Relaxed structures: Pm-3m YPd3(100) on Fd-3m C(100)

5 cells of YPd3(100) on 13 of C(100), with [02-1] along [015]; the film is strained by −0.6% and −0.6% in the plane and +0.7% along its normal. The learned potential PET-MAD placed the film on the substrate, for up to three pairs of terminations. DFT then relaxed up to 6 Å on each side of the interface, with the rest of the substrate held and the rest of the film rigid, and the same atoms of each slab alone.

The interface (208 C, 26 H, 45 Pd and 15 Y atoms), relaxed in r2SCAN+rVV10:
294
Lattice="-7.5494 -5.0329 0 5.0329 -7.5494 0 0 0 40.32" pbc="T T F"
H -2.762 -11.323 6.956
H -2.762 -8.806 6.956
H -0.246 -8.806 6.956
H 2.271 -8.806 6.956
H -5.279 -6.29 6.956
H -2.762 -6.29 6.956
H -0.246 -6.29 6.956
H 2.271 -6.29 6.956
H -5.279 -3.773 6.956
H -2.762 -3.773 6.956
H -0.246 -3.773 6.956
H 2.271 -3.773 6.956
H -0.246 -1.257 6.956
H -1.362 -11.327 7.721
H -3.878 -8.81 7.721
H -1.362 -8.81 7.721
H 1.155 -8.81 7.721
H -6.395 -6.294 7.721
H -3.878 -6.294 7.721
H -1.362 -6.294 7.721
H 1.155 -6.294 7.721
H 3.671 -6.294 7.721
H -3.878 -3.777 7.721
H -1.362 -3.777 7.721
H 1.155 -3.777 7.721
H -1.362 -1.261 7.721
C -2.368 -11.323 7.973
C -4.884 -8.807 7.973
C -2.368 -8.807 7.973
C 0.149 -8.807 7.973
C 2.665 -8.807 7.973
C -4.884 -6.29 7.973
C -2.368 -6.29 7.973
C 0.149 -6.29 7.973
C 2.665 -6.29 7.973
C -4.884 -3.774 7.973
C -2.368 -3.774 7.973
C 0.148 -3.774 7.973
C 0.149 -1.257 7.973
C -2.522 -10.065 8.808
C -0.005 -10.065 8.808
C -5.038 -7.549 8.808
C -2.522 -7.549 8.808
C -0.005 -7.549 8.808
C 2.511 -7.549 8.808
C 5.028 -7.549 8.808
C -5.038 -5.032 8.808
C -2.522 -5.032 8.808
C -0.005 -5.032 8.808
C 2.511 -5.032 8.808
C -2.522 -2.516 8.808
C -0.005 -2.516 8.808
C -3.776 -10.065 9.707
C -1.26 -10.065 9.707
C 1.257 -10.065 9.707
C -3.776 -7.549 9.707
C -1.26 -7.549 9.707
C 1.257 -7.549 9.707
C 3.773 -7.549 9.707
C -6.293 -5.032 9.707
C -3.776 -5.032 9.707
C -1.26 -5.032 9.707
C 1.257 -5.032 9.707
C -1.26 -2.516 9.707
C 1.257 -2.516 9.707
C -1.258 -11.324 10.591
C -3.774 -8.808 10.591
C -1.258 -8.808 10.591
C 1.259 -8.808 10.591
C -6.291 -6.291 10.591
C -3.774 -6.291 10.591
C -1.258 -6.291 10.591
C 1.259 -6.291 10.591
C 3.775 -6.291 10.591
C -3.774 -3.775 10.591
C -1.258 -3.775 10.591
C 1.259 -3.775 10.591
C -1.258 -1.258 10.591
C -2.516 -11.324 11.479
C -2.516 -8.808 11.479
C 0 -8.808 11.479
C 2.516 -8.808 11.479
C -5.033 -6.292 11.479
C -2.516 -6.292 11.479
C 0 -6.292 11.479
C 2.516 -6.291 11.479
C -5.033 -3.775 11.479
C -2.517 -3.775 11.479
C 0 -3.775 11.479
C 2.516 -3.775 11.479
C 0 -1.259 11.479
C -2.516 -10.066 12.364
C 0 -10.066 12.364
C -5.033 -7.549 12.364
C -2.516 -7.549 12.364
C 0 -7.549 12.364
C 2.517 -7.549 12.364
C -5.033 -5.033 12.364
C -2.516 -5.033 12.364
C 0 -5.033 12.364
C 2.517 -5.033 12.364
C -2.516 -2.517 12.364
C 0 -2.517 12.364
C 0 0 12.364
C -3.775 -10.066 13.254
C -1.258 -10.066 13.254
C -3.775 -7.549 13.254
C -1.258 -7.549 13.254
C 1.258 -7.549 13.254
C 3.775 -7.549 13.254
C -6.291 -5.033 13.254
C -3.775 -5.033 13.254
C -1.258 -5.033 13.254
C 1.258 -5.033 13.254
C -3.775 -2.516 13.254
C -1.258 -2.517 13.254
C 1.258 -2.517 13.254
C -1.258 -11.324 14.144
C -3.775 -8.808 14.144
C -1.258 -8.808 14.144
C 1.258 -8.808 14.144
C -6.291 -6.291 14.144
C -3.775 -6.291 14.144
C -1.258 -6.291 14.144
C 1.258 -6.291 14.144
C 3.775 -6.291 14.144
C -3.775 -3.775 14.144
C -1.258 -3.775 14.144
C 1.258 -3.775 14.144
C -1.258 -1.258 14.144
C -2.516 -11.324 15.034
C -2.517 -8.808 15.034
C 0 -8.808 15.034
C 2.517 -8.808 15.034
C -5.033 -6.291 15.034
C -2.516 -6.291 15.034
C 0 -6.291 15.034
C 2.517 -6.291 15.034
C -5.033 -3.775 15.034
C -2.516 -3.775 15.034
C 0 -3.775 15.034
C 2.517 -3.775 15.034
C 0 -1.258 15.034
C -2.516 -10.066 15.923
C 0 -10.066 15.923
C -5.033 -7.549 15.923
C -2.516 -7.549 15.923
C 0 -7.549 15.923
C 2.517 -7.549 15.923
C -5.033 -5.033 15.923
C -2.516 -5.033 15.923
C 0 -5.033 15.923
C 2.517 -5.033 15.923
C -2.516 -2.517 15.923
C 0 -2.517 15.923
C 0 0 15.923
C -3.775 -10.066 16.813
C -1.258 -10.066 16.813
C -3.775 -7.549 16.813
C -1.258 -7.549 16.813
C 1.258 -7.549 16.813
C 3.775 -7.549 16.813
C -6.291 -5.033 16.813
C -3.775 -5.033 16.813
C -1.258 -5.033 16.813
C 1.258 -5.033 16.813
C -3.775 -2.516 16.813
C -1.258 -2.517 16.813
C 1.258 -2.517 16.813
C -1.251 -11.326 17.699
C -3.787 -8.806 17.696
C -1.247 -8.813 17.689
C 1.257 -8.81 17.731
C -6.278 -6.29 17.699
C -3.781 -6.281 17.71
C -1.253 -6.292 17.684
C 1.265 -6.3 17.717
C 3.762 -6.289 17.696
C -3.78 -3.767 17.72
C -1.258 -3.774 17.688
C 1.266 -3.782 17.708
C -1.266 -1.256 17.693
C -2.523 -11.322 18.529
C -2.517 -8.803 18.516
C -2.512 -6.266 18.548
C 0.004 -1.257 18.527
C -0.001 -8.826 18.638
C 2.518 -8.798 18.635
C 0.004 -6.326 18.585
C 2.516 -6.281 18.649
C 0.005 -3.798 18.556
C -2.517 -3.746 18.589
C -5.034 -6.294 18.657
C -5.034 -3.788 18.652
C 2.512 -3.766 18.653
C -2.506 -7.544 19.349
C -2.526 -10.056 19.362
C 5.026 -7.543 19.375
C -0.012 -5.101 19.438
C -2.5 -4.976 19.438
C 0.006 -2.518 19.367
C -0.021 -7.57 19.525
C -2.486 -2.508 19.527
C -0.019 -10.09 19.56
C -5.029 -7.546 19.596
C 2.533 -7.537 19.552
C -5.044 -5.05 19.593
C 2.52 -5.01 19.582
C -1.334 -7.556 20.326
C -1.255 -5.034 20.315
C -1.172 -2.513 20.331
C -1.359 -10.07 20.351
C -3.691 -10.04 20.389
C -3.651 -7.543 20.361
C 3.848 -7.536 20.367
C -6.399 -5.033 20.405
C 1.154 -2.517 20.408
C 1.245 -7.557 20.488
C 1.175 -5.058 20.451
C -3.69 -5.026 20.456
C -3.744 -2.531 20.506
C -1.676 -8.808 21.137
C -1.671 -6.288 21.113
C -0.838 -3.774 21.108
C -0.845 -1.256 21.136
C -3.339 -11.296 21.153
C -1.78 -11.306 21.159
C -3.242 -8.778 21.162
C -3.223 -6.318 21.175
C 0.721 -3.774 21.175
C 0.707 -1.253 21.161
C 1.299 -8.809 21.345
C 1.132 -6.303 21.322
C -3.603 -3.811 21.336
Pd -0.166 -9.185 22.737
Pd 2.764 -8.839 22.807
Pd -0.425 -6.479 22.792
Pd -1.956 -4.098 22.801
Pd -3.517 -7.519 22.947
Pd 2.344 -6.024 22.887
Pd -4.744 -4.314 22.906
Pd -2.509 -10.61 23.106
Pd 1.387 -3.493 23.084
Pd -6.909 -5.835 23.155
Pd 1.062 -7.784 24.971
Pd -2.458 -5.76 25.019
Pd -4.38 -9.368 25.068
Y -1.689 -8.504 25.061
Y 3.817 -7.139 25.136
Y -5.167 -6.578 25.141
Y 0.321 -5.036 25.118
Y -3.307 -3.002 25.069
Pd -0.515 -2.347 25.063
Pd -0.999 -11.366 25.256
Pd -2.73 -10.331 27.143
Pd 0.045 -9.542 27.119
Pd 2.796 -8.851 27.113
Pd -3.447 -7.572 27.121
Pd -0.702 -6.801 27.106
Pd 2.063 -6.082 27.114
Pd -7.006 -5.609 27.142
Pd -4.213 -4.803 27.133
Pd -1.475 -4.048 27.105
Pd 1.329 -3.313 27.113
Pd -0.956 -11.35 29.173
Pd -4.479 -9.337 29.173
Y -1.712 -8.583 29.165
Pd 1.057 -7.827 29.173
Y 3.824 -7.073 29.165
Y -5.235 -6.57 29.165
Pd -2.466 -5.814 29.173
Y 0.301 -5.06 29.165
Y -3.222 -3.047 29.165
Pd -0.453 -2.291 29.173
Pd -2.717 -10.345 31.248
Pd 0.051 -9.588 31.248
Pd 2.82 -8.835 31.248
Pd -3.472 -7.575 31.248
Pd -0.703 -6.822 31.248
Pd 2.064 -6.066 31.248
Pd -6.995 -5.562 31.248
Pd -4.226 -4.809 31.248
Pd -1.459 -4.052 31.248
Pd 1.31 -3.299 31.248
Pd -0.955 -11.349 33.11
Pd -4.478 -9.336 33.11
Pd 1.058 -7.826 33.11
Pd -2.465 -5.813 33.11
Pd -0.452 -2.29 33.11
Y -1.71 -8.576 33.355
Y 3.826 -7.066 33.355
Y -5.233 -6.563 33.355
Y 0.303 -5.053 33.355
Y -3.22 -3.04 33.355

The strained slab of Pm-3m YPd3(100) alone (45 Pd and 15 Y atoms), relaxed in r2SCAN+rVV10:
60
Lattice="-7.5494 -5.0329 0 5.0329 -7.5494 0 0 0 24" pbc="T T F"
Pd -2.717 -10.358 6.873
Pd 0.052 -9.602 6.873
Pd 2.819 -8.848 6.873
Pd -3.471 -7.589 6.873
Pd -0.704 -6.835 6.873
Pd 2.065 -6.079 6.873
Pd -6.994 -5.576 6.873
Pd -4.227 -4.822 6.873
Pd -1.458 -4.066 6.873
Pd 1.309 -3.312 6.873
Y -1.709 -8.598 8.835
Y 3.827 -7.089 8.835
Y -5.232 -6.585 8.835
Y 0.304 -5.075 8.835
Y -3.219 -3.062 8.835
Pd -0.955 -11.365 8.867
Pd -4.478 -9.352 8.867
Pd 1.059 -7.842 8.867
Pd -2.464 -5.829 8.867
Pd -0.451 -2.306 8.867
Pd -2.716 -10.362 10.915
Pd 0.052 -9.606 10.915
Pd 2.82 -8.852 10.915
Pd -3.471 -7.593 10.915
Pd -0.703 -6.839 10.915
Pd 2.065 -6.083 10.915
Pd -6.994 -5.58 10.915
Pd -4.226 -4.825 10.915
Pd -1.458 -4.07 10.915
Pd 1.31 -3.316 10.915
Pd -0.953 -11.369 12.944
Pd -4.476 -9.356 12.944
Y -1.709 -8.602 12.937
Pd 1.061 -7.846 12.944
Y 3.828 -7.093 12.937
Y -5.232 -6.589 12.937
Pd -2.462 -5.833 12.944
Y 0.305 -5.079 12.937
Y -3.218 -3.066 12.937
Pd -0.449 -2.31 12.944
Pd -2.713 -10.364 15.02
Pd 0.054 -9.608 15.019
Pd 2.823 -8.854 15.02
Pd -3.469 -7.595 15.019
Pd -0.7 -6.841 15.02
Pd 2.067 -6.085 15.019
Pd -6.992 -5.581 15.019
Pd -4.223 -4.828 15.02
Pd -1.456 -4.072 15.019
Pd 1.313 -3.318 15.02
Pd -0.952 -11.368 16.881
Pd -4.475 -9.355 16.881
Pd 1.062 -7.845 16.881
Pd -2.462 -5.832 16.881
Pd -0.448 -2.309 16.881
Y -1.706 -8.595 17.127
Y 3.83 -7.085 17.127
Y -5.229 -6.582 17.127
Y 0.307 -5.072 17.127
Y -3.216 -3.059 17.127

The interface (208 C, 26 H, 45 Pd and 15 Y atoms), relaxed in r2SCAN+rVV10:
294
Lattice="-7.5494 -5.0329 0 5.0329 -7.5494 0 0 0 40.32" pbc="T T F"
H -2.762 -11.323 6.967
H -2.762 -8.806 6.967
H -0.246 -8.806 6.967
H 2.271 -8.806 6.967
H -5.279 -6.29 6.967
H -2.762 -6.29 6.967
H -0.246 -6.29 6.967
H 2.271 -6.29 6.967
H -5.279 -3.773 6.967
H -2.762 -3.773 6.967
H -0.246 -3.773 6.967
H 2.271 -3.773 6.967
H -0.246 -1.257 6.967
H -1.362 -11.327 7.732
H -3.878 -8.81 7.732
H -1.362 -8.81 7.732
H 1.155 -8.81 7.732
H -6.395 -6.294 7.732
H -3.878 -6.294 7.732
H -1.362 -6.294 7.732
H 1.155 -6.294 7.732
H 3.671 -6.294 7.732
H -3.878 -3.777 7.732
H -1.362 -3.777 7.732
H 1.155 -3.777 7.732
H -1.362 -1.261 7.732
C -2.368 -11.323 7.984
C -4.884 -8.807 7.984
C -2.368 -8.807 7.984
C 0.149 -8.807 7.984
C 2.665 -8.807 7.984
C -4.884 -6.29 7.984
C -2.368 -6.29 7.984
C 0.149 -6.29 7.984
C 2.665 -6.29 7.984
C -4.884 -3.774 7.984
C -2.368 -3.774 7.984
C 0.148 -3.774 7.984
C 0.149 -1.257 7.984
C -2.522 -10.065 8.819
C -0.005 -10.065 8.819
C -5.038 -7.549 8.819
C -2.522 -7.549 8.819
C -0.005 -7.549 8.819
C 2.511 -7.549 8.819
C 5.028 -7.549 8.819
C -5.038 -5.032 8.819
C -2.522 -5.032 8.819
C -0.005 -5.032 8.819
C 2.511 -5.032 8.819
C -2.522 -2.516 8.819
C -0.005 -2.516 8.819
C -3.776 -10.065 9.718
C -1.26 -10.065 9.718
C 1.257 -10.065 9.718
C -3.776 -7.549 9.718
C -1.26 -7.549 9.718
C 1.257 -7.549 9.718
C 3.773 -7.549 9.718
C -6.293 -5.032 9.718
C -3.776 -5.032 9.718
C -1.26 -5.032 9.718
C 1.257 -5.032 9.718
C -1.26 -2.516 9.718
C 1.257 -2.516 9.718
C -1.258 -11.324 10.601
C -3.774 -8.808 10.601
C -1.258 -8.808 10.601
C 1.259 -8.808 10.601
C -6.291 -6.291 10.601
C -3.774 -6.291 10.601
C -1.258 -6.291 10.601
C 1.259 -6.291 10.601
C 3.775 -6.291 10.601
C -3.774 -3.775 10.601
C -1.258 -3.775 10.601
C 1.259 -3.775 10.601
C -1.258 -1.258 10.601
C -2.516 -11.324 11.489
C -2.516 -8.808 11.489
C 0 -8.808 11.489
C 2.516 -8.808 11.489
C -5.033 -6.292 11.489
C -2.516 -6.292 11.489
C 0 -6.292 11.489
C 2.516 -6.291 11.489
C -5.033 -3.775 11.489
C -2.517 -3.775 11.489
C 0 -3.775 11.489
C 2.516 -3.775 11.489
C 0 -1.259 11.489
C -2.516 -10.066 12.375
C 0 -10.066 12.375
C -5.033 -7.549 12.375
C -2.516 -7.549 12.375
C 0 -7.549 12.375
C 2.517 -7.549 12.375
C -5.033 -5.033 12.375
C -2.516 -5.033 12.375
C 0 -5.033 12.375
C 2.517 -5.033 12.375
C -2.516 -2.517 12.375
C 0 -2.517 12.375
C 0 0 12.375
C -3.775 -10.066 13.265
C -1.258 -10.066 13.265
C -3.775 -7.549 13.265
C -1.258 -7.549 13.265
C 1.258 -7.549 13.265
C 3.775 -7.549 13.265
C -6.291 -5.033 13.265
C -3.775 -5.033 13.265
C -1.258 -5.033 13.265
C 1.258 -5.033 13.265
C -3.775 -2.516 13.265
C -1.258 -2.517 13.265
C 1.258 -2.517 13.265
C -1.258 -11.324 14.155
C -3.775 -8.808 14.155
C -1.258 -8.808 14.155
C 1.258 -8.808 14.155
C -6.291 -6.291 14.155
C -3.775 -6.291 14.155
C -1.258 -6.291 14.155
C 1.258 -6.291 14.155
C 3.775 -6.291 14.155
C -3.775 -3.775 14.155
C -1.258 -3.775 14.155
C 1.258 -3.775 14.155
C -1.258 -1.258 14.155
C -2.516 -11.324 15.044
C -2.517 -8.808 15.044
C 0 -8.808 15.044
C 2.517 -8.808 15.044
C -5.033 -6.291 15.044
C -2.516 -6.291 15.044
C 0 -6.291 15.044
C 2.517 -6.291 15.044
C -5.033 -3.775 15.044
C -2.516 -3.775 15.044
C 0 -3.775 15.044
C 2.517 -3.775 15.044
C 0 -1.258 15.044
C -2.516 -10.066 15.934
C 0 -10.066 15.934
C -5.033 -7.549 15.934
C -2.516 -7.549 15.934
C 0 -7.549 15.934
C 2.517 -7.549 15.934
C -5.033 -5.033 15.934
C -2.516 -5.033 15.934
C 0 -5.033 15.934
C 2.517 -5.033 15.934
C -2.516 -2.517 15.934
C 0 -2.517 15.934
C 0 0 15.934
C -3.775 -10.066 16.824
C -1.258 -10.066 16.824
C -3.775 -7.549 16.824
C -1.258 -7.549 16.824
C 1.258 -7.549 16.824
C 3.775 -7.549 16.824
C -6.291 -5.033 16.824
C -3.775 -5.033 16.824
C -1.258 -5.033 16.824
C 1.258 -5.033 16.824
C -3.775 -2.516 16.824
C -1.258 -2.517 16.824
C 1.258 -2.517 16.824
C -1.254 -11.324 17.713
C -3.773 -8.807 17.71
C -1.255 -8.808 17.715
C 1.259 -8.808 17.713
C -6.29 -6.3 17.724
C -3.781 -6.29 17.711
C -1.256 -6.292 17.708
C 1.256 -6.282 17.721
C 3.774 -6.292 17.711
C -3.779 -3.774 17.71
C -1.259 -3.776 17.705
C 1.264 -3.775 17.718
C -1.259 -1.258 17.706
C -2.515 -11.345 18.585
C -2.518 -8.791 18.591
C 0.006 -8.832 18.622
C 2.518 -8.786 18.587
C -5.029 -6.293 18.629
C -2.522 -6.283 18.576
C -0.003 -6.294 18.612
C 2.518 -6.267 18.616
C -5.029 -3.756 18.621
C -2.521 -3.79 18.581
C -0.001 -3.759 18.601
C 2.526 -3.794 18.621
C -0.006 -1.286 18.603
C -2.509 -10.068 19.417
C -2.513 -2.523 19.401
C -5.016 -7.616 19.498
C -0.001 -7.62 19.5
C -2.512 -7.466 19.48
C 2.519 -7.469 19.499
C -2.524 -5.09 19.489
C -5.037 -4.96 19.509
C -0.02 -4.984 19.459
C -0.013 -2.511 19.542
C -0.009 -0.084 19.478
C 0.014 -10.07 19.581
C 2.539 -5.037 19.562
C -3.67 -10.072 20.435
C -1.325 -10.077 20.409
C -3.761 -7.54 20.42
C -1.251 -7.538 20.39
C 1.252 -7.528 20.417
C 3.774 -7.549 20.392
C -6.308 -5.04 20.389
C -3.779 -5.02 20.445
C -1.255 -5.039 20.37
C 1.209 -5.009 20.417
C -3.659 -2.521 20.395
C -1.327 -2.523 20.376
C 1.281 -2.555 20.46
C -3.295 -11.35 21.215
C -1.713 -11.356 21.151
C -3.239 -8.772 21.19
C -1.714 -8.786 21.154
C 1.752 -8.832 21.216
C -5.84 -6.29 21.186
C -4.279 -6.298 21.214
C -0.858 -6.292 21.229
C 0.823 -6.255 21.173
C -1.614 -3.792 21.17
C -1.716 -1.243 21.165
C -3.31 -3.755 21.261
C 1.266 -3.804 21.295
Y -2.597 -5.456 23.008
Pd -0.027 -4.433 22.979
Y 0.736 -7.44 23.137
Y -4.736 -9.07 23.152
Pd -2.023 -8.347 23.206
Pd 3.602 -6.682 23.24
Pd -5.306 -6.247 23.231
Pd -3.455 -2.632 23.173
Y -0.591 -1.847 23.158
Y -1.077 -11.002 23.31
Pd -0.951 -6.429 25.147
Pd -0.152 -9.185 25.232
Pd 2.598 -8.46 25.165
Pd -3.655 -7.232 25.187
Pd 1.77 -5.698 25.179
Pd -7.177 -5.229 25.212
Pd -4.347 -4.468 25.215
Pd -1.666 -3.684 25.172
Pd 1.094 -2.944 25.191
Pd -2.954 -10.009 25.265
Pd -1.925 -8.233 27.244
Pd 3.603 -6.726 27.235
Pd -5.444 -6.219 27.23
Pd 0.079 -4.697 27.24
Pd -3.43 -2.679 27.242
Y -1.16 -11 27.276
Y -4.705 -8.982 27.276
Y 0.841 -7.455 27.27
Y -2.665 -5.462 27.276
Y -0.678 -1.939 27.271
Pd -2.932 -9.987 29.283
Pd -0.164 -9.232 29.283
Pd 2.604 -8.477 29.283
Pd -3.687 -7.219 29.283
Pd -0.919 -6.464 29.283
Pd 1.849 -5.709 29.283
Pd -7.21 -5.206 29.283
Pd -4.442 -4.451 29.283
Pd -1.674 -3.696 29.283
Pd 1.094 -2.941 29.283
Pd -1.925 -8.222 31.33
Pd 3.612 -6.712 31.33
Pd -5.448 -6.209 31.33
Pd 0.089 -4.699 31.33
Pd -3.434 -2.686 31.33
Y -1.168 -10.991 31.362
Y -4.691 -8.978 31.362
Y 0.845 -7.468 31.362
Y -2.678 -5.455 31.362
Y -0.665 -1.932 31.362
Pd -2.931 -9.982 33.324
Pd -0.164 -9.228 33.324
Pd 2.605 -8.472 33.324
Pd -3.687 -7.215 33.324
Pd -0.918 -6.459 33.324
Pd 1.849 -5.705 33.324
Pd -7.21 -5.201 33.324
Pd -4.441 -4.446 33.324
Pd -1.674 -3.692 33.324
Pd 1.095 -2.936 33.324

The strained slab of Pm-3m YPd3(100) alone (45 Pd and 15 Y atoms), relaxed in r2SCAN+rVV10:
60
Lattice="-7.5494 -5.0329 0 5.0329 -7.5494 0 0 0 24" pbc="T T F"
Y -1.237 -10.963 6.941
Y -4.76 -8.95 6.941
Y 0.776 -7.44 6.941
Y -2.747 -5.427 6.941
Y -0.733 -1.904 6.941
Pd -1.992 -8.196 7.111
Pd 3.544 -6.686 7.111
Pd -5.515 -6.183 7.111
Pd 0.021 -4.673 7.111
Pd -3.502 -2.659 7.111
Pd -2.998 -9.957 8.993
Pd -0.23 -9.202 8.993
Pd 2.538 -8.447 8.993
Pd -3.753 -7.189 8.993
Pd -0.985 -6.434 8.993
Pd 1.783 -5.679 8.993
Pd -7.277 -5.176 8.993
Pd -4.508 -4.421 8.993
Pd -1.74 -3.666 8.993
Pd 1.028 -2.911 8.993
Pd -1.992 -8.196 11.049
Pd 3.544 -6.686 11.049
Pd -5.515 -6.183 11.049
Pd 0.021 -4.673 11.049
Pd -3.502 -2.66 11.049
Y -1.237 -10.964 11.072
Y -4.76 -8.951 11.072
Y 0.776 -7.441 11.072
Y -2.747 -5.428 11.072
Y -0.734 -1.905 11.072
Pd -2.998 -9.958 13.087
Pd -0.231 -9.203 13.086
Pd 2.538 -8.448 13.087
Pd -3.754 -7.19 13.086
Pd -0.985 -6.435 13.087
Pd 1.782 -5.68 13.086
Pd -7.277 -5.177 13.086
Pd -4.508 -4.422 13.087
Pd -1.74 -3.667 13.086
Pd 1.028 -2.912 13.087
Pd -1.991 -8.193 15.134
Pd 3.545 -6.683 15.134
Pd -5.514 -6.18 15.134
Pd 0.022 -4.67 15.134
Pd -3.501 -2.657 15.134
Y -1.235 -10.962 15.166
Y -4.758 -8.949 15.166
Y 0.779 -7.439 15.166
Y -2.745 -5.426 15.166
Y -0.731 -1.903 15.166
Pd -2.997 -9.953 17.128
Pd -0.23 -9.199 17.128
Pd 2.539 -8.443 17.128
Pd -3.753 -7.186 17.128
Pd -0.984 -6.43 17.128
Pd 1.783 -5.676 17.128
Pd -7.276 -5.172 17.128
Pd -4.507 -4.417 17.128
Pd -1.74 -3.663 17.128
Pd 1.029 -2.907 17.128
